Relaxed point defects in ZnSiO3 (Pbca)

Each is one defect in a periodic cell, named by the atoms that it adds and removes. Nearby atoms may have rearranged, and its site needn't be the most stable one. Unless it was free, the lattice is the bulk crystal's, which may come from another functional.

O in place of one Zn atom (O97Si32Zn31, charge -1, atomic moments summing to 0.9 μB), loosely relaxed in r2SCAN:
160
Lattice="-10.5894 0 0 -5.2947 0 9.1985 0 18.2027 0" pbc="T T T"
O -8.56 5.701 0.043
O -9.927 14.741 0.025
Zn -2.098 2.309 0.104
O -3.269 5.733 0.087
O -6.418 7.894 0.131
O -1.107 7.89 0.14
Zn -0.485 11.345 0.102
Zn -5.792 11.362 0.13
O -4.599 14.734 0.054
O -6.808 16.906 0.127
O -1.459 16.924 0.076
Zn -7.511 2.282 0.23
Zn -4.866 2.304 1.281
Zn -8.419 11.392 1.316
Zn -3.115 11.401 1.31
O -6.425 1.084 1.389
O -1.137 1.103 1.362
O -8.465 3.42 1.542
O -3.173 3.423 1.514
Si -8.464 5.037 1.516
Si -3.164 5.059 1.544
Si -6.796 8.609 1.523
Si -1.496 8.614 1.526
O -6.78 10.247 1.486
O -1.479 10.251 1.48
O -10.102 12.463 1.52
O -4.802 12.465 1.545
Si -10.113 14.096 1.493
Si -4.81 14.096 1.521
Si -6.459 17.682 1.508
Si -1.135 17.694 1.462
Zn -10.117 2.267 1.599
O -8.314 8.177 1.959
O -3.015 8.183 1.955
O -10.259 17.21 2.003
O -4.969 17.204 1.996
O -11.497 14.61 2.166
O -6.199 14.613 2.174
O -4.499 5.537 2.341
O -9.801 5.58 2.279
O -7.129 5.58 2.27
O -1.863 5.582 2.363
O -8.849 14.614 2.389
O -3.554 14.615 2.424
O -2.34 17.227 2.48
O -10.962 8.182 2.641
O -5.658 8.175 2.623
O -7.596 17.216 2.595
O -9.1 1.133 3.021
O -11.147 3.392 2.994
O -5.863 3.372 3.039
Si -9.091 17.737 3.047
Si -3.8 17.715 3.023
O -3.845 1.145 3.051
Zn -2.257 2.481 3.112
Si -11.083 4.991 3.094
Si -5.842 4.999 3.089
Si -9.439 8.603 3.075
Si -4.145 8.61 3.067
O -9.421 10.24 3.121
O -4.126 10.244 3.116
O -7.452 12.483 3.067
O -2.146 12.488 3.091
Si -7.465 14.116 3.075
Si -2.159 14.119 3.088
Zn -11.06 11.395 3.279
Zn -5.767 11.4 3.279
Zn -7.73 2.414 3.532
O -12.12 0.826 4.111
Zn -4.879 2.263 4.386
O -3.755 7.878 4.448
O -4.122 16.999 4.445
O -9.054 7.87 4.456
Zn -3.133 11.35 4.474
Zn -8.429 11.364 4.467
O -12.547 14.824 4.531
O -7.266 14.796 4.526
O -9.439 16.999 4.459
O -3.3 3.37 4.646
O -8.454 3.829 4.564
O -11.187 5.684 4.554
O -5.923 5.677 4.554
O -9.964 12.547 4.629
O -4.665 12.54 4.623
O -6.462 1.249 4.749
Zn -12.747 6.828 4.682
O -12.114 10.342 4.741
O -6.821 10.359 4.74
Zn -11.008 15.963 4.721
Zn -5.735 15.982 4.693
Zn -7.487 6.794 4.752
O -11.363 1.294 5.115
Zn -10.139 6.786 5.911
Zn -4.832 6.79 5.903
Zn -13.664 15.938 5.902
Zn -8.368 15.935 5.899
Si -6.765 0.509 6.144
Si -13.719 4.077 6.094
Si -8.42 4.17 6.101
O -13.726 5.712 6.086
O -11.756 7.971 6.065
O -6.452 7.983 6.051
Si -11.731 9.596 6.122
Si -6.438 9.603 6.116
Si -10.063 13.203 6.099
Si -4.77 13.205 6.086
O -10.046 14.833 6.133
O -4.758 14.837 6.102
O -6.73 17.075 6.072
O -11.976 17.048 6.173
O -8.432 5.818 6.277
Si -11.996 0.43 6.441
O -10.217 10.059 6.555
O -4.921 10.057 6.554
O -13.505 0.943 6.673
O -8.247 0.932 6.674
O -12.355 3.572 6.808
O -7.076 3.604 6.853
O -14.033 12.671 6.875
O -11.384 12.678 6.881
O -8.736 12.664 6.882
O -6.087 12.676 6.87
O -9.686 3.603 6.97
O -4.416 3.585 6.962
O -5.591 0.951 7.199
O -12.864 10.053 7.225
O -7.566 10.064 7.224
O -10.904 0.901 7.518
O -5.765 5.756 7.639
O -12.711 14.819 7.643
O -7.408 14.816 7.631
Si -14.707 0.501 7.725
Si -11.062 4.087 7.663
Si -5.771 4.116 7.688
O -11.094 5.729 7.663
O -14.398 7.971 7.705
Si -14.379 9.596 7.655
Si -9.084 9.625 7.667
Si -12.718 13.193 7.669
Si -7.415 13.19 7.665
O -14.673 17.063 7.693
Si -9.34 0.472 7.796
O -9.105 8.01 7.76
Zn -5.721 15.903 7.825
O -9.358 17.04 7.765
Zn -12.78 6.787 7.876
Zn -7.483 6.803 7.886
Zn -11.004 15.869 7.917
O -14.763 10.337 9.04
O -9.469 10.388 9.037
O -14.363 1.198 9.119
O -11.241 3.431 9.131
Zn -15.406 6.843 9.066
Zn -10.12 6.86 9.052
O -12.621 12.529 9.137
O -7.309 12.528 9.132
Zn -13.708 15.923 9.058
Zn -8.356 15.899 9.077
O -8.951 1.199 9.172
O -5.904 3.495 9.163

O in place of one Zn atom (O97Si32Zn31, charge -3, atomic moments summing to 0.9 μB), loosely relaxed in r2SCAN:
160
Lattice="-10.5894 0 0 -5.2947 0 9.1985 0 18.2027 0" pbc="T T T"
O -4.551 14.776 0.039
O -8.54 5.719 0.066
O -3.264 5.747 0.122
Zn -5.764 11.393 0.145
Zn -0.473 11.39 0.108
O -9.835 14.717 0.068
O -1.282 16.862 0.107
Zn -2.096 2.287 0.24
O -6.417 7.895 0.15
O -1.1 7.893 0.164
O -6.681 16.888 0.239
Zn -7.455 2.237 0.266
Zn -4.795 2.27 1.302
Zn -8.41 11.404 1.327
Zn -3.086 11.445 1.32
O -6.343 1.061 1.429
O -3.206 17.516 1.374
O -1.166 1.098 1.498
O -8.44 3.425 1.536
O -3.194 3.418 1.511
Si -8.46 5.031 1.532
Si -6.789 8.621 1.539
Si -1.49 8.631 1.542
O -6.774 10.254 1.492
O -1.469 10.262 1.477
O -4.773 12.491 1.537
Si -10.092 14.107 1.531
Si -4.785 14.135 1.491
Si -1.181 17.664 1.516
Zn -10.084 2.228 1.601
Si -3.173 5.026 1.568
O -10.093 12.461 1.554
Si -6.462 17.664 1.65
O -10.208 17.281 1.943
O -8.307 8.192 1.983
O -3.007 8.207 1.981
O -6.222 14.579 2.092
O -11.502 14.585 2.172
O -9.82 5.585 2.264
O -7.143 5.594 2.313
O -4.515 5.552 2.344
O -1.88 5.586 2.392
O -8.859 14.596 2.473
O -3.56 14.627 2.464
O -5.652 8.187 2.64
O -7.706 17.222 2.596
O -5.239 17.157 2.591
O -10.954 8.199 2.657
O -11.123 3.387 2.984
O -1.921 17.144 2.99
Si -3.661 17.665 3.043
O -3.698 1.111 3.123
O -9.071 1.194 3.054
O -5.858 3.377 3.064
Si -11.096 4.973 3.093
Si -5.84 4.995 3.109
Si -9.433 8.618 3.1
Si -4.14 8.622 3.094
O -7.431 12.499 3.107
O -2.16 12.475 3.074
Si -7.431 14.143 3.089
Si -2.158 14.117 3.119
Si -9.149 17.795 3.062
O -9.412 10.25 3.158
O -4.135 10.252 3.163
Zn -11.044 11.43 3.296
Zn -5.752 11.436 3.303
Zn -12.548 2.16 3.48
Zn -7.684 2.415 3.595
Zn -4.765 2.228 4.326
O -9.053 7.869 4.474
O -3.748 7.874 4.466
Zn -8.425 11.408 4.51
Zn -3.123 11.381 4.503
O -7.167 14.858 4.504
Zn -11.266 16.295 4.545
O -9.504 17.034 4.455
O -3.908 17.001 4.55
O -3.267 3.426 4.649
O -8.434 3.873 4.568
O -11.179 5.677 4.558
O -5.914 5.692 4.57
O -12.518 14.741 4.583
Zn -5.675 16.169 4.576
O -11.746 0.948 4.708
Zn -12.754 6.796 4.688
O -9.98 12.551 4.655
O -4.658 12.554 4.65
O -6.38 1.295 4.756
Zn -7.487 6.791 4.757
O -12.115 10.347 4.754
O -6.829 10.366 4.759
Zn -8.402 15.991 5.816
Zn -10.147 6.766 5.931
Zn -4.838 6.781 5.924
Zn -13.645 15.913 5.986
O -6.722 17.112 6.012
Si -6.724 0.538 6.135
Si -13.718 4.083 6.109
Si -8.406 4.187 6.111
O -13.726 5.73 6.121
O -11.758 7.965 6.066
O -6.45 7.985 6.06
Si -11.737 9.592 6.131
Si -6.446 9.606 6.129
Si -4.77 13.244 6.109
Si -10.071 13.276 6.103
O -10.044 14.885 6.13
O -4.765 14.862 6.141
Si -12.044 0.481 6.176
O -8.423 5.837 6.292
O -11.995 17.032 6.278
O -8.22 1.007 6.569
O -10.229 10.047 6.584
O -4.931 10.055 6.575
O -13.523 0.97 6.692
O -12.345 3.602 6.811
O -7.065 3.637 6.859
O -14.022 12.683 6.883
O -11.369 12.704 6.912
O -8.727 12.691 6.86
O -6.081 12.681 6.891
O -9.677 3.637 6.968
O -4.408 3.609 6.992
O -5.589 0.942 7.245
O -10.898 0.991 7.243
O -12.876 10.044 7.228
O -7.577 10.054 7.236
Si -9.377 0.563 7.635
O -7.391 14.849 7.636
Si -11.057 4.078 7.679
Si -5.769 4.11 7.722
O -11.089 5.73 7.685
O -5.762 5.759 7.685
O -14.402 7.973 7.735
Si -14.387 9.597 7.674
Si -9.091 9.618 7.693
Si -12.712 13.215 7.694
Si -7.419 13.238 7.663
O -12.704 14.83 7.712
O -9.329 17.13 7.67
Si -14.679 0.509 7.752
O -9.11 8.005 7.796
Zn -5.668 15.877 7.847
Zn -10.983 15.962 7.831
O -14.631 17.075 7.776
Zn -12.785 6.775 7.88
Zn -7.487 6.791 7.927
O -9 1.304 9.022
O -11.228 3.428 9.144
Zn -15.401 6.837 9.113
Zn -10.128 6.838 9.09
O -14.77 10.342 9.056
O -9.462 10.385 9.063
O -12.624 12.497 9.141
O -7.312 12.535 9.12
Zn -13.646 15.989 9.139
Zn -8.353 16.068 9.053
O -14.353 1.233 9.151
O -5.903 3.483 9.189

O in place of one Si atom (O97Si31Zn32, charge -2), loosely relaxed in r2SCAN:
160
Lattice="-10.5894 0 0 -5.2947 0 9.1985 0 18.2027 0" pbc="T T T"
O -8.55 5.677 0.013
O -3.277 5.678 0.016
O -9.999 14.751 0.033
O -6.406 7.88 0.108
O -1.099 7.881 0.11
Zn -5.763 11.406 0.112
Zn -0.467 11.374 0.127
O -4.72 14.795 0.064
O -3.621 0.867 0.18
Zn -2.091 2.1 0.157
O -1.495 16.887 0.199
O -6.912 16.922 0.316
Zn -4.843 2.273 1.207
Zn -8.387 11.428 1.303
Zn -3.104 11.41 1.311
Zn -10.048 2.262 1.387
O -8.343 3.319 1.4
O -3.16 3.323 1.403
Si -8.384 4.937 1.448
O -6.764 10.251 1.445
Si -3.119 4.941 1.452
Si -6.771 8.617 1.495
Si -1.47 8.609 1.5
O -1.472 10.242 1.457
O -10.083 12.475 1.545
O -4.79 12.487 1.546
Si -10.085 14.114 1.508
Si -4.795 14.127 1.522
O -6.467 1.129 1.551
O -1.089 1.063 1.551
Si -1.089 17.642 1.557
Si -6.425 17.707 1.638
O -10.132 17.188 1.917
O -8.275 8.18 1.969
O -2.975 8.163 1.963
O -4.903 17.253 2.03
O -7.05 5.5 2.199
O -1.752 5.453 2.169
O -9.7 5.454 2.285
O -4.391 5.509 2.323
O -11.396 14.62 2.312
O -8.744 14.622 2.288
O -3.449 14.628 2.305
O -6.091 14.626 2.361
O -10.918 8.166 2.592
O -5.625 8.174 2.584
O -2.199 17.175 2.692
O -7.522 17.244 2.783
O -11.027 3.303 3.035
Si -11.048 4.916 3.03
Si -5.75 4.984 3.05
Si -4.119 8.614 3.048
O -9.109 1.112 3.071
O -5.726 3.366 3.066
Si -9.418 8.618 3.063
O -4.11 10.249 3.103
O -9.415 10.251 3.138
O -7.438 12.478 3.072
O -2.136 12.489 3.086
Si -7.445 14.117 3.116
Si -2.134 14.128 3.117
Si -9.074 17.688 3.082
Si -3.722 17.676 3.101
O -3.628 1.092 3.151
Zn -7.414 2.264 3.261
Zn -11.03 11.44 3.304
Zn -5.745 11.418 3.289
Zn -1.982 2.186 3.439
Zn -4.663 2.218 4.447
O -9.057 7.875 4.448
O -3.75 7.89 4.44
O -4.156 16.901 4.45
O -9.552 16.961 4.437
O -8.518 3.5 4.53
O -11.223 5.666 4.465
O -5.911 5.707 4.496
Zn -8.419 11.392 4.489
Zn -3.115 11.368 4.473
O -6.193 1.13 4.583
O -3.191 3.481 4.615
O -12.63 14.782 4.586
O -7.368 14.765 4.585
Zn -12.756 6.817 4.668
Zn -7.474 6.819 4.697
O -12.106 10.342 4.723
O -6.823 10.344 4.729
O -4.654 12.519 4.675
O -9.948 12.577 4.672
Zn -5.836 15.992 4.713
Zn -11.179 16.062 4.814
Zn -9.798 1.867 4.881
O -11.644 1.279 5.008
Si -6.903 0.56 5.938
O -8.393 1.068 5.915
Zn -10.158 6.739 5.857
Zn -4.846 6.796 5.881
Zn -8.475 16.043 5.943
Si -8.443 4.091 6.019
O -11.756 7.964 6.032
Zn -13.765 15.966 5.978
O -6.825 17.098 6.046
Si -13.742 4.123 6.09
O -8.45 5.737 6.103
O -13.749 5.763 6.106
O -6.467 7.971 6.054
Si -11.745 9.59 6.107
Si -6.455 9.599 6.116
Si -4.815 13.218 6.127
Si -10.105 13.283 6.128
O -4.846 14.84 6.125
O -10.099 14.908 6.154
O -12.145 17.146 6.206
Si -12.298 0.612 6.349
O -13.952 0.934 6.324
O -10.245 10.051 6.575
O -4.949 10.05 6.577
O -9.797 3.57 6.788
O -7.137 3.593 6.835
O -11.464 12.756 6.848
O -12.45 3.638 6.919
O -4.497 3.599 6.851
O -6.169 12.68 6.852
O -14.102 12.729 6.983
O -8.825 12.708 6.972
O -5.901 0.97 7.215
O -12.889 10.046 7.195
O -7.597 10.06 7.203
Si -14.947 0.551 7.59
O -11.065 5.74 7.604
Si -11.07 4.088 7.661
Si -5.825 4.07 7.663
O -5.808 5.716 7.654
O -14.404 7.971 7.726
O -9.101 7.982 7.735
Si -14.393 9.596 7.666
Si -9.102 9.603 7.668
Si -7.464 13.218 7.696
Si -12.752 13.288 7.707
O -7.471 14.838 7.696
O -12.775 14.912 7.703
O -14.817 17.106 7.691
O -11.733 1.06 7.751
Zn -5.834 15.954 7.835
Zn -12.777 6.772 7.854
Zn -7.497 6.773 7.867
Zn -11.184 16.236 7.94
O -9.4 17.119 7.913
O -9.066 0.366 7.999
O -14.493 1.25 8.965
Zn -10.117 6.816 9.044
O -9.474 10.356 9.05
Zn -12.671 2.05 9.125
O -5.936 3.391 9.116
Zn -15.409 6.801 9.057
O -14.752 10.35 9.05
Zn -8.436 15.938 9.15
Zn -13.841 16.041 9.106
O -11.128 3.505 9.151
O -7.308 12.528 9.152
O -12.594 12.575 9.155

O in place of one Si atom (O97Si31Zn32, charge -4), loosely relaxed in r2SCAN:
160
Lattice="-10.5894 0 0 -5.2947 0 9.1985 0 18.2027 0" pbc="T T T"
O -10.001 14.783 0.014
O -8.507 5.661 0.09
Zn -0.464 11.412 0.058
Zn -2.162 2.207 0.242
O -3.186 5.697 0.151
O -6.359 7.843 0.166
O -1.072 7.871 0.172
Zn -5.719 11.412 0.177
O -6.869 16.889 0.209
O -3.772 1.312 0.303
Zn -10.004 2.177 1.307
Zn -8.381 11.411 1.325
Zn -3.055 11.449 1.332
Zn -4.845 2.372 1.446
O -6.546 1.1 1.519
O -8.395 3.328 1.541
Si -8.395 4.935 1.537
Si -6.75 8.588 1.541
Si -1.458 8.614 1.55
O -6.759 10.206 1.472
O -1.439 10.243 1.491
O -10.085 12.472 1.487
Si -4.797 13.984 1.497
Si -10.09 14.122 1.479
Si -1.165 17.748 1.472
Si -3.072 5.037 1.631
Si -6.478 17.666 1.566
O -1.105 1.186 1.661
O -3.049 3.442 1.71
O -4.786 12.338 1.722
O -10.23 17.221 1.861
O -4.954 17.266 1.945
O -8.261 8.115 1.977
O -2.97 8.169 1.998
O -9.722 5.524 2.32
O -7.084 5.501 2.329
O -11.421 14.596 2.255
O -8.752 14.575 2.282
O -6.105 14.557 2.28
O -3.49 14.558 2.269
O -4.438 5.581 2.365
O -1.765 5.604 2.425
O -10.913 8.154 2.648
O -2.288 17.229 2.569
O -5.621 8.145 2.652
O -7.584 17.201 2.68
O -9.131 1.072 3.009
Si -9.138 17.626 3.019
Si -3.795 17.664 3.032
O -5.717 3.361 3.073
Si -5.751 4.978 3.123
Si -9.391 8.589 3.072
Si -4.108 8.58 3.116
O -9.373 10.212 3.069
O -7.442 12.436 3.073
O -2.127 12.467 3.071
Si -7.435 14.089 3.095
Si -2.155 14.127 3.071
O -3.756 1.083 3.231
Zn -7.448 2.214 3.206
O -11.014 3.382 3.172
Si -11.009 4.983 3.166
O -4.098 10.189 3.226
Zn -11.031 11.388 3.224
Zn -2.088 2.238 3.302
Zn -5.716 11.41 3.346
O -9.537 16.837 4.338
O -4.255 16.882 4.371
O -3.727 7.802 4.476
O -9.007 7.882 4.471
Zn -8.388 11.321 4.47
Zn -3.073 11.382 4.495
O -12.657 14.76 4.54
Zn -9.97 2.09 4.567
Zn -4.702 2.143 4.595
O -8.531 3.511 4.622
O -11.106 5.699 4.616
O -5.883 5.66 4.586
O -9.987 12.334 4.649
O -7.336 14.714 4.561
O -6.395 1.301 4.708
O -3.292 3.496 4.683
Zn -12.701 6.797 4.739
Zn -7.433 6.811 4.737
O -12.096 10.288 4.744
O -4.649 12.46 4.719
O -6.808 10.282 4.758
Zn -5.891 15.969 4.795
O -11.719 1.351 4.87
Zn -11.12 16 4.955
O -8.756 0.755 5.597
Zn -13.804 15.936 5.862
O -12.312 17.177 5.936
Zn -10.083 6.805 5.983
Zn -4.803 6.768 5.956
O -10.096 14.66 5.967
Si -6.944 0.572 6.064
Si -8.388 4.107 6.103
O -6.432 7.935 6.102
O -11.73 7.952 6.097
Si -11.725 9.581 6.142
Si -6.428 9.565 6.15
Si -10.092 13.086 6.079
O -4.81 14.792 6.105
Zn -8.523 15.978 6.133
O -6.852 17.14 6.072
Si -12.275 0.577 6.178
Si -13.696 4.112 6.15
O -13.693 5.755 6.183
O -8.396 5.759 6.178
Si -4.793 13.186 6.161
O -13.88 1.009 6.355
O -10.214 10.004 6.611
O -4.916 9.997 6.592
O -6.997 3.671 6.796
O -8.203 1.289 6.909
O -12.324 3.641 6.851
O -11.436 12.57 6.856
O -8.75 12.568 6.876
O -6.102 12.603 6.939
O -9.678 3.621 6.976
O -14.068 12.66 6.982
O -4.365 3.623 7.055
O -5.753 1.018 7.163
O -12.869 10.017 7.235
O -7.559 10.001 7.253
O -9.743 16.862 7.322
O -11.539 1.036 7.544
Si -14.872 0.512 7.579
O -7.446 14.794 7.559
O -14.814 17.08 7.635
Si -11.03 4.1 7.727
Si -5.754 4.086 7.739
O -11.022 5.748 7.708
O -5.743 5.733 7.749
Si -14.372 9.574 7.7
Si -9.075 9.583 7.712
Si -12.702 13.183 7.7
Si -7.467 13.212 7.668
O -12.686 14.799 7.674
O -14.373 7.948 7.782
O -9.078 7.952 7.78
Zn -12.742 6.76 7.923
Zn -7.446 6.765 7.92
Zn -6.023 16.038 8.024
Zn -9.688 0.308 8.085
Zn -10.885 15.712 8.189
O -14.363 1.222 8.947
Zn -13.779 15.984 8.925
Zn -12.533 1.929 9.032
Zn -10.058 6.799 9.144
O -14.771 10.316 9.073
O -9.445 10.325 9.092
O -7.342 12.51 9.137
O -10.137 14.226 9.139
O -5.944 3.405 9.182
O -11.221 3.487 9.195
Zn -15.358 6.811 9.154
O -12.602 12.474 9.156
O -6.79 17.319 9.197

O in place of one Si atom (O97Si31Zn32, charge -6), loosely relaxed in r2SCAN:
160
Lattice="-10.5894 0 0 -5.2947 0 9.1985 0 18.2027 0" pbc="T T T"
O -5.719 3.44 0.016
O -0.59 3.511 0.018
Zn -0.451 11.455 0.015
O -10.015 14.702 0.004
Zn -2.092 2.082 0.143
O -3.178 5.722 0.084
O -8.508 5.755 0.062
O -6.352 7.879 0.117
O -1.088 7.898 0.117
Zn -5.737 11.422 0.116
O -1.578 17.187 0.083
O -6.999 16.845 0.254
O -3.722 0.588 1.132
Zn -9.951 2.159 1.322
O -8.362 3.349 1.307
Zn -8.39 11.431 1.337
Zn -3.049 11.486 1.278
O -3.083 3.339 1.43
O -6.764 10.223 1.448
O -1.449 10.259 1.442
Si -4.834 13.987 1.434
Si -8.402 4.929 1.461
Si -3.092 4.935 1.505
Si -6.749 8.604 1.5
Si -1.463 8.632 1.501
O -10.112 12.456 1.516
Si -10.113 14.118 1.486
Si -1.164 17.722 1.516
O -6.544 1.038 1.624
O -1.079 1.17 1.62
Zn -4.787 2.21 1.604
Si -6.563 17.605 1.602
O -4.798 12.33 1.664
O -8.257 8.137 1.942
O -10.231 17.215 1.893
O -2.965 8.181 1.973
O -5.118 17.045 2.025
O -6.175 14.502 2.174
O -3.529 14.544 2.216
O -11.458 14.585 2.242
O -9.74 5.468 2.268
O -7.099 5.511 2.271
O -4.446 5.479 2.272
O -1.8 5.483 2.347
O -8.811 14.56 2.341
O -5.613 8.146 2.597
O -10.908 8.165 2.585
O -2.264 17.24 2.645
Si -3.821 17.869 2.733
O -7.639 17.188 2.776
O -9.148 1.12 2.952
O -5.781 3.313 3.026
Si -5.777 4.903 3.046
Si -9.392 8.598 3.034
O -2.162 12.473 3.042
Si -2.206 14.14 3.043
Si -11.03 4.919 3.108
Si -4.11 8.587 3.085
O -9.378 10.221 3.059
O -7.461 12.472 3.118
Si -7.445 14.137 3.105
Si -9.179 17.682 3.086
O -11.015 3.331 3.201
O -4.115 10.192 3.22
Zn -11.047 11.415 3.201
Zn -5.725 11.449 3.307
O -3.716 1.203 3.394
Zn -2.006 2.158 3.391
Zn -7.371 2.05 3.52
O -4.295 17.103 4.245
O -3.739 7.793 4.437
O -9.018 7.874 4.424
O -9.65 16.84 4.358
O -8.48 3.599 4.549
O -11.132 5.721 4.526
O -5.881 5.66 4.491
Zn -8.403 11.347 4.485
Zn -3.099 11.408 4.485
O -12.741 14.765 4.514
O -7.279 14.847 4.521
Zn -7.447 6.776 4.649
O -10.024 12.337 4.643
O -3.208 3.511 4.703
Zn -12.725 6.777 4.685
O -12.119 10.29 4.705
O -6.815 10.294 4.714
O -4.667 12.513 4.662
Zn -5.985 16.324 4.693
Zn -9.864 1.973 4.762
Zn -11.23 15.987 4.929
O -11.661 1.321 4.989
O -6.295 1.471 5.03
Zn -4.494 1.927 4.986
O -8.554 0.81 5.439
Zn -3.344 16.165 5.663
Zn -4.837 6.706 5.897
Zn -10.108 6.762 5.939
O -10.123 14.685 5.925
Si -8.376 4.132 6.046
O -6.435 7.937 6.02
O -4.809 14.883 6.03
O -8.396 5.791 6.145
O -11.737 7.949 6.057
Si -11.733 9.578 6.097
Si -6.43 9.56 6.095
Si -10.095 13.118 6.065
Si -4.784 13.289 6.09
Zn -8.6 16.14 6.056
O -12.302 17.154 6.062
Si -13.669 4.129 6.162
O -13.677 5.78 6.175
O -6.892 17.253 6.215
Si -12.209 0.568 6.323
Si -7.162 0.77 6.338
O -13.85 1 6.422
O -4.925 10.011 6.546
O -10.217 10.001 6.555
O -9.709 3.633 6.842
O -7.031 3.714 6.827
O -8.718 12.589 6.799
O -11.408 12.565 6.877
O -14.045 12.692 6.869
O -6.072 12.668 6.894
O -12.356 3.665 6.967
O -4.383 3.656 7.008
O -12.873 10.033 7.188
O -7.565 9.998 7.197
O -5.691 1.062 7.314
O -9.718 16.855 7.439
O -7.474 14.833 7.529
Si -7.45 13.262 7.61
O -14.842 17.07 7.619
Si -14.848 0.509 7.664
O -11.56 1.036 7.696
O -8 1.291 7.743
Si -10.984 4.058 7.747
Si -5.754 4.101 7.745
O -11.006 5.726 7.696
O -5.735 5.766 7.673
O -14.368 7.978 7.745
O -9.086 7.961 7.748
Si -14.379 9.594 7.657
Si -9.08 9.584 7.664
Si -12.71 13.186 7.67
O -12.681 14.781 7.705
Zn -6.101 16.181 7.833
Zn -12.734 6.762 7.872
Zn -7.456 6.758 7.858
Zn -10.986 15.766 8.2
Zn -8.958 18.028 8.601
Zn -13.859 15.937 8.869
O -14.298 1.128 9.045
O -14.777 10.346 9.025
O -9.452 10.346 9.033
Zn -15.371 6.842 9.09
Zn -10.069 6.79 9.116
O -12.656 12.429 9.109
O -7.339 12.515 9.067
O -10.154 14.219 9.078
Zn -12.49 1.949 9.153

O in place of one Si atom (O97Si31Zn32, charge -1, atomic moments summing to 0.9 μB), loosely relaxed in r2SCAN:
160
Lattice="-10.5894 0 0 -5.2947 0 9.1985 0 18.2027 0" pbc="T T T"
O -8.555 5.661 0.023
O -3.274 5.714 0.005
O -9.993 14.755 0.024
O -4.713 14.802 0.032
O -3.593 0.825 0.058
Zn -2.067 2.18 0.101
O -6.412 7.887 0.105
O -1.087 7.892 0.112
Zn -5.766 11.383 0.11
Zn -0.467 11.373 0.124
O -1.492 16.881 0.178
O -6.861 16.914 0.272
O -3.174 3.333 1.318
Zn -8.396 11.405 1.302
Zn -3.105 11.4 1.305
Zn -10.061 2.278 1.4
Zn -4.902 2.412 1.373
Si -3.111 4.959 1.425
O -6.423 1.131 1.534
O -1.12 1.075 1.46
O -8.334 3.309 1.45
Si -8.379 4.935 1.464
Si -6.77 8.612 1.501
Si -1.466 8.613 1.503
O -6.758 10.247 1.463
O -1.468 10.247 1.463
O -10.08 12.478 1.541
O -4.779 12.492 1.519
Si -10.075 14.114 1.499
Si -4.782 14.123 1.495
Si -1.082 17.657 1.525
Si -6.399 17.706 1.601
O -10.13 17.222 1.907
O -8.275 8.172 1.972
O -2.97 8.159 1.961
O -4.871 17.269 2.004
O -1.74 5.439 2.146
O -7.037 5.497 2.2
O -3.422 14.646 2.247
O -9.685 5.443 2.316
O -4.373 5.484 2.331
O -11.377 14.638 2.309
O -8.727 14.634 2.264
O -6.074 14.635 2.327
O -10.919 8.163 2.598
O -5.619 8.16 2.581
O -2.187 17.212 2.674
O -7.51 17.253 2.736
O -11.037 3.293 3.023
Si -11.05 4.909 3.031
Si -4.115 8.613 3.043
O -7.431 12.477 3.046
O -9.106 1.104 3.134
O -5.726 3.371 3.093
Si -5.741 5 3.063
Si -9.418 8.616 3.065
O -4.11 10.249 3.088
O -9.412 10.251 3.127
O -2.135 12.505 3.078
Si -7.425 14.109 3.077
Si -2.123 14.14 3.097
Si -9.058 17.683 3.07
Si -3.71 17.697 3.095
O -3.635 1.119 3.154
Zn -7.45 2.299 3.271
Zn -11.036 11.434 3.292
Zn -5.756 11.392 3.277
Zn -12.56 2.193 3.497
O -3.748 7.895 4.44
O -9.519 16.934 4.423
O -4.136 16.924 4.446
Zn -4.681 2.2 4.509
O -11.238 5.651 4.467
O -5.908 5.712 4.507
O -9.059 7.875 4.451
Zn -8.423 11.396 4.474
Zn -3.121 11.375 4.457
O -7.326 14.756 4.549
O -6.259 1.158 4.634
O -8.521 3.44 4.605
O -3.189 3.457 4.621
O -4.662 12.53 4.648
O -12.634 14.811 4.563
Zn -12.754 6.825 4.668
Zn -7.476 6.823 4.71
O -6.83 10.346 4.721
O -12.111 10.35 4.714
O -9.941 12.6 4.658
Zn -5.794 15.991 4.697
Zn -11.175 16.076 4.8
O -11.616 1.247 5.022
Zn -9.753 1.813 4.974
Zn -8.415 15.916 5.838
Zn -10.161 6.746 5.852
Zn -4.837 6.823 5.892
Si -6.894 0.533 5.997
O -11.756 7.97 6.029
Zn -13.75 15.952 5.982
O -6.829 17.076 6.032
O -8.389 1.047 6.139
Si -13.744 4.126 6.088
Si -8.455 4.087 6.073
O -8.457 5.727 6.106
O -13.749 5.761 6.101
O -6.473 7.98 6.057
Si -11.747 9.598 6.098
Si -6.459 9.609 6.111
Si -4.835 13.212 6.105
Si -10.127 13.273 6.123
O -4.842 14.84 6.119
O -10.11 14.913 6.181
O -12.121 17.13 6.231
O -13.947 0.922 6.333
Si -12.299 0.588 6.354
O -10.247 10.066 6.564
O -4.95 10.057 6.57
O -9.809 3.565 6.839
O -4.521 3.599 6.814
O -11.499 12.748 6.809
O -6.205 12.693 6.809
O -12.468 3.637 6.942
O -7.164 3.594 6.925
O -14.14 12.703 6.977
O -8.858 12.71 6.988
O -12.89 10.049 7.191
O -7.596 10.075 7.201
O -5.882 0.946 7.255
Si -14.923 0.534 7.617
O -11.076 5.746 7.612
O -5.794 5.739 7.644
O -11.738 1.083 7.747
Si -11.092 4.1 7.686
Si -5.808 4.1 7.673
O -14.406 7.972 7.71
O -9.099 7.991 7.704
Si -14.394 9.6 7.659
Si -9.102 9.614 7.654
Si -12.783 13.245 7.691
Si -7.482 13.215 7.685
O -7.496 14.845 7.673
O -12.804 14.873 7.695
O -14.806 17.094 7.704
Zn -5.813 15.91 7.833
Zn -12.781 6.784 7.857
Zn -7.476 6.814 7.86
Zn -11.162 16.046 7.926
O -9.425 17.171 7.96
O -9.45 0.384 8.074
O -14.471 1.247 8.984
Zn -10.112 6.852 9.024
O -14.756 10.343 9.048
O -9.471 10.348 9.047
Zn -12.671 2.067 9.145
O -5.872 3.437 9.137
Zn -15.396 6.814 9.065
O -12.598 12.546 9.138
O -7.301 12.54 9.142
Zn -13.816 16.037 9.106
O -11.159 3.511 9.176
Zn -8.408 15.908 9.181
